Relaxed structures from a DFT study of CH3CH2CH2CH adsorbed on Ru(10-11)

They can include metastable forms and reference structures, such as a clean host or a free molecule. Learned potentials proposed many of the starting structures, and made any amorphous part.

A slab (C4H8Ru56), relaxed in rev-vdW-DF2 with the first 28 atoms held:
68
Lattice="9.7555 0 0 -4.8777 9.4871 0 0 0 25" pbc="T T F"
Ru 3.493 0 6
Ru 8.371 1.355 6
Ru 3.493 2.711 6
Ru -1.385 4.066 6
Ru 3.493 5.421 6
Ru -1.385 6.777 6
Ru 3.493 8.132 6
Ru 0.866 0 6.343
Ru 5.743 1.355 6.343
Ru 0.866 2.711 6.343
Ru 5.744 4.066 6.343
Ru 0.866 5.421 6.343
Ru 5.744 6.777 6.343
Ru 0.866 8.132 6.343
Ru 7.241 0 8.058
Ru 2.363 1.355 8.058
Ru 7.241 2.711 8.058
Ru 2.363 4.066 8.058
Ru -2.515 5.421 8.058
Ru 2.363 6.777 8.058
Ru -2.515 8.132 8.058
Ru 4.614 0 8.401
Ru -0.264 1.355 8.401
Ru 4.614 2.711 8.401
Ru -0.264 4.066 8.401
Ru 4.614 5.421 8.401
Ru -0.264 6.777 8.401
Ru 4.614 8.132 8.401
Ru 1.218 8.127 10.149
Ru 1.227 0.006 10.153
Ru 6.114 1.377 10.162
Ru 1.225 2.716 10.15
Ru 6.108 4.071 10.152
Ru 1.228 5.429 10.154
Ru 6.092 6.79 10.157
Ru -1.381 2.741 10.449
Ru 8.346 0.01 10.486
Ru 3.485 1.359 10.48
Ru 3.474 4.078 10.488
Ru -1.408 5.428 10.49
Ru 3.477 6.785 10.499
Ru -1.393 8.134 10.481
Ru 0.121 1.369 12.138
Ru 4.998 2.743 12.142
Ru 0.129 4.061 12.14
Ru 0.116 6.744 12.146
Ru 5.01 8.143 12.15
Ru 5.022 5.429 12.153
Ru 0.149 9.486 12.154
Ru 2.343 0.008 12.421
Ru 2.35 2.708 12.425
Ru 7.224 4.053 12.43
Ru 2.347 5.407 12.43
Ru -2.531 6.793 12.425
Ru 7.226 1.35 12.509
Ru 2.37 8.118 12.471
C 6.221 0.111 13.832
H 1.904 8.578 14.162
H 0.085 7.259 14.971
H -1.235 9.385 14.959
H 5.389 1.638 15.077
C 5.68 0.579 15.179
C -0.409 9.264 15.69
H 6.49 0.537 15.931
C -0.142 7.781 15.917
H -1.02 7.285 16.355
H 4.128 0.247 16.628
H 0.712 7.625 16.597

A slab (C4H8Ru56), relaxed in rev-vdW-DF2 with the first 28 atoms held:
68
Lattice="9.7555 0 0 -4.8777 9.4871 0 0 0 25" pbc="T T F"
Ru 3.493 0 6
Ru 8.371 1.355 6
Ru 3.493 2.711 6
Ru -1.385 4.066 6
Ru 3.493 5.421 6
Ru -1.385 6.777 6
Ru 3.493 8.132 6
Ru 0.866 0 6.343
Ru 5.743 1.355 6.343
Ru 0.866 2.711 6.343
Ru 5.744 4.066 6.343
Ru 0.866 5.421 6.343
Ru 5.744 6.777 6.343
Ru 0.866 8.132 6.343
Ru 7.241 0 8.058
Ru 2.363 1.355 8.058
Ru 7.241 2.711 8.058
Ru 2.363 4.066 8.058
Ru -2.515 5.421 8.058
Ru 2.363 6.777 8.058
Ru -2.515 8.132 8.058
Ru 4.614 0 8.401
Ru -0.264 1.355 8.401
Ru 4.614 2.711 8.401
Ru -0.264 4.066 8.401
Ru 4.614 5.421 8.401
Ru -0.264 6.777 8.401
Ru 4.614 8.132 8.401
Ru 6.102 4.078 10.15
Ru 6.093 6.784 10.149
Ru 1.224 0.005 10.151
Ru 6.106 1.36 10.154
Ru 1.228 2.722 10.156
Ru 1.239 5.415 10.159
Ru 1.24 8.154 10.165
Ru 8.371 0.032 10.447
Ru 3.495 4.043 10.447
Ru 3.471 1.357 10.491
Ru 8.348 2.72 10.489
Ru -1.383 5.436 10.492
Ru 3.464 6.781 10.48
Ru -1.385 8.126 10.492
Ru 4.989 0.035 12.148
Ru 0.129 1.355 12.141
Ru 5.007 2.726 12.145
Ru 0.113 4.043 12.148
Ru 4.992 5.42 12.137
Ru 4.992 8.147 12.138
Ru 0.104 6.785 12.19
Ru 2.336 0.002 12.428
Ru 7.219 1.348 12.426
Ru 2.344 2.728 12.429
Ru 7.216 4.076 12.427
Ru -2.564 6.783 12.417
Ru 2.341 5.428 12.484
Ru 2.339 8.133 12.495
C 1.548 6.778 13.83
H 0.31 6.77 13.945
H -0.151 4.767 15.052
C 1.934 6.769 15.303
H 2.999 7.043 15.372
H 2.318 4.647 15.472
H 1.363 7.553 15.835
C 1.715 5.41 15.997
C 0.257 4.966 16.057
H -0.377 5.734 16.53
H 0.152 4.037 16.636
H 2.125 5.489 17.018

A slab (C4H8Ru56), relaxed in rev-vdW-DF2 with the first 28 atoms held:
68
Lattice="9.7555 0 0 -4.8777 9.4871 0 0 0 25" pbc="T T F"
Ru 3.493 0 6
Ru 8.371 1.355 6
Ru 3.493 2.711 6
Ru -1.385 4.066 6
Ru 3.493 5.421 6
Ru -1.385 6.777 6
Ru 3.493 8.132 6
Ru 0.866 0 6.343
Ru 5.743 1.355 6.343
Ru 0.866 2.711 6.343
Ru 5.744 4.066 6.343
Ru 0.866 5.421 6.343
Ru 5.744 6.777 6.343
Ru 0.866 8.132 6.343
Ru 7.241 0 8.058
Ru 2.363 1.355 8.058
Ru 7.241 2.711 8.058
Ru 2.363 4.066 8.058
Ru -2.515 5.421 8.058
Ru 2.363 6.777 8.058
Ru -2.515 8.132 8.058
Ru 4.614 0 8.401
Ru -0.264 1.355 8.401
Ru 4.614 2.711 8.401
Ru -0.264 4.066 8.401
Ru 4.614 5.421 8.401
Ru -0.264 6.777 8.401
Ru 4.614 8.132 8.401
Ru 6.103 4.072 10.13
Ru 6.1 6.779 10.144
Ru 1.232 8.145 10.118
Ru 1.215 0.005 10.159
Ru 6.098 1.365 10.151
Ru 1.223 2.718 10.152
Ru 1.231 5.437 10.164
Ru 8.349 0.011 10.487
Ru 3.47 1.357 10.486
Ru 8.349 2.72 10.492
Ru 3.472 4.068 10.482
Ru -1.405 5.422 10.467
Ru 3.472 6.79 10.478
Ru -1.399 8.123 10.496
Ru 5.003 0.014 12.141
Ru 0.134 1.35 12.146
Ru 5.021 2.718 12.143
Ru 5.006 5.429 12.13
Ru 5.007 8.126 12.149
Ru 0.146 4.079 12.163
Ru 0.116 6.745 12.205
Ru 2.338 0.005 12.428
Ru 7.214 1.344 12.432
Ru 2.352 2.703 12.425
Ru 2.31 8.135 12.414
Ru 7.189 4.053 12.485
Ru 2.399 5.43 12.454
Ru -2.522 6.801 12.479
C -1.083 5.643 13.539
H -1.059 4.38 13.604
H 1.826 5.38 14.618
C -1.014 5.936 15.046
H -0.829 7.016 15.181
H -2.012 5.73 15.475
H -0.065 4.059 15.585
C 1.475 5.58 15.658
C 0.031 5.13 15.841
H 1.597 6.659 15.837
H 2.157 5.03 16.322
H -0.23 5.215 16.909

A slab (C4H8Ru56), relaxed in rev-vdW-DF2 with the first 28 atoms held:
68
Lattice="9.7555 0 0 -4.8777 9.4871 0 0 0 25" pbc="T T F"
Ru 3.493 0 6
Ru 8.371 1.355 6
Ru 3.493 2.711 6
Ru -1.385 4.066 6
Ru 3.493 5.421 6
Ru -1.385 6.777 6
Ru 3.493 8.132 6
Ru 0.866 0 6.343
Ru 5.743 1.355 6.343
Ru 0.866 2.711 6.343
Ru 5.744 4.066 6.343
Ru 0.866 5.421 6.343
Ru 5.744 6.777 6.343
Ru 0.866 8.132 6.343
Ru 7.241 0 8.058
Ru 2.363 1.355 8.058
Ru 7.241 2.711 8.058
Ru 2.363 4.066 8.058
Ru -2.515 5.421 8.058
Ru 2.363 6.777 8.058
Ru -2.515 8.132 8.058
Ru 4.614 0 8.401
Ru -0.264 1.355 8.401
Ru 4.614 2.711 8.401
Ru -0.264 4.066 8.401
Ru 4.614 5.421 8.401
Ru -0.264 6.777 8.401
Ru 4.614 8.132 8.401
Ru 6.105 1.358 10.133
Ru 1.226 2.721 10.147
Ru 1.225 5.423 10.136
Ru 6.103 6.79 10.142
Ru 1.216 0.01 10.153
Ru 6.106 4.069 10.169
Ru 1.215 8.134 10.155
Ru 3.475 1.362 10.493
Ru 8.351 2.71 10.476
Ru 3.48 4.066 10.458
Ru -1.405 5.431 10.486
Ru 3.479 6.773 10.495
Ru -1.408 8.142 10.488
Ru 3.47 9.482 10.487
Ru 5.007 0 12.144
Ru 0.116 1.368 12.144
Ru 0.126 4.064 12.132
Ru 0.122 6.778 12.145
Ru 4.997 8.155 12.143
Ru 5.005 2.734 12.196
Ru 4.978 5.395 12.217
Ru 2.331 0.008 12.424
Ru 7.197 1.369 12.42
Ru -2.541 6.813 12.438
Ru 2.333 8.134 12.425
Ru 2.353 2.696 12.463
Ru 7.279 4.046 12.45
Ru 2.337 5.444 12.457
C 3.707 4.059 13.337
H 6.377 5.423 13.446
C 3.727 3.963 14.854
H 2.366 5.623 15.139
H 3.024 3.163 15.172
H 4.727 3.637 15.194
H 4.074 6.048 15.3
C 3.333 5.272 15.555
C 3.215 5.113 17.067
H 2.444 4.372 17.33
H 4.168 4.774 17.503
H 2.945 6.065 17.547

A slab (C4H8Ru56), relaxed in rev-vdW-DF2 with the first 28 atoms held:
68
Lattice="9.7555 0 0 -4.8777 9.4871 0 0 0 25" pbc="T T F"
Ru 3.493 0 6
Ru 8.371 1.355 6
Ru 3.493 2.711 6
Ru -1.385 4.066 6
Ru 3.493 5.421 6
Ru -1.385 6.777 6
Ru 3.493 8.132 6
Ru 0.866 0 6.343
Ru 5.743 1.355 6.343
Ru 0.866 2.711 6.343
Ru 5.744 4.066 6.343
Ru 0.866 5.421 6.343
Ru 5.744 6.777 6.343
Ru 0.866 8.132 6.343
Ru 7.241 0 8.058
Ru 2.363 1.355 8.058
Ru 7.241 2.711 8.058
Ru 2.363 4.066 8.058
Ru -2.515 5.421 8.058
Ru 2.363 6.777 8.058
Ru -2.515 8.132 8.058
Ru 4.614 0 8.401
Ru -0.264 1.355 8.401
Ru 4.614 2.711 8.401
Ru -0.264 4.066 8.401
Ru 4.614 5.421 8.401
Ru -0.264 6.777 8.401
Ru 4.614 8.132 8.401
Ru 1.226 0.012 10.145
Ru 1.225 2.712 10.14
Ru 6.102 4.078 10.143
Ru 1.227 8.136 10.131
Ru 6.105 1.359 10.168
Ru 1.214 5.422 10.151
Ru 6.093 6.785 10.152
Ru 3.477 1.359 10.465
Ru 8.352 2.72 10.485
Ru 3.478 4.062 10.5
Ru -1.407 5.433 10.486
Ru 3.469 6.769 10.487
Ru -1.404 8.139 10.492
Ru 3.474 9.485 10.475
Ru 0.126 1.352 12.13
Ru 0.119 4.071 12.139
Ru 4.999 5.442 12.144
Ru 0.13 6.778 12.142
Ru 4.995 8.143 12.143
Ru 5.008 0.022 12.192
Ru 4.985 2.684 12.219
Ru 7.283 1.334 12.45
Ru 7.218 4.103 12.437
Ru 2.331 5.434 12.421
Ru -2.546 6.783 12.423
Ru 2.322 8.145 12.417
Ru 2.347 2.726 12.488
Ru -2.525 9.466 12.463
C 3.715 1.339 13.343
H 6.387 2.71 13.445
H 2.083 3.393 14.573
C 3.833 1.152 14.855
H 4.798 0.656 15.067
H 3.049 0.44 15.191
H 4.482 3.158 15.332
C 2.338 3.066 15.616
C 3.721 2.439 15.682
H 1.548 2.366 15.929
H 2.266 3.982 16.222
H 3.965 2.197 16.73
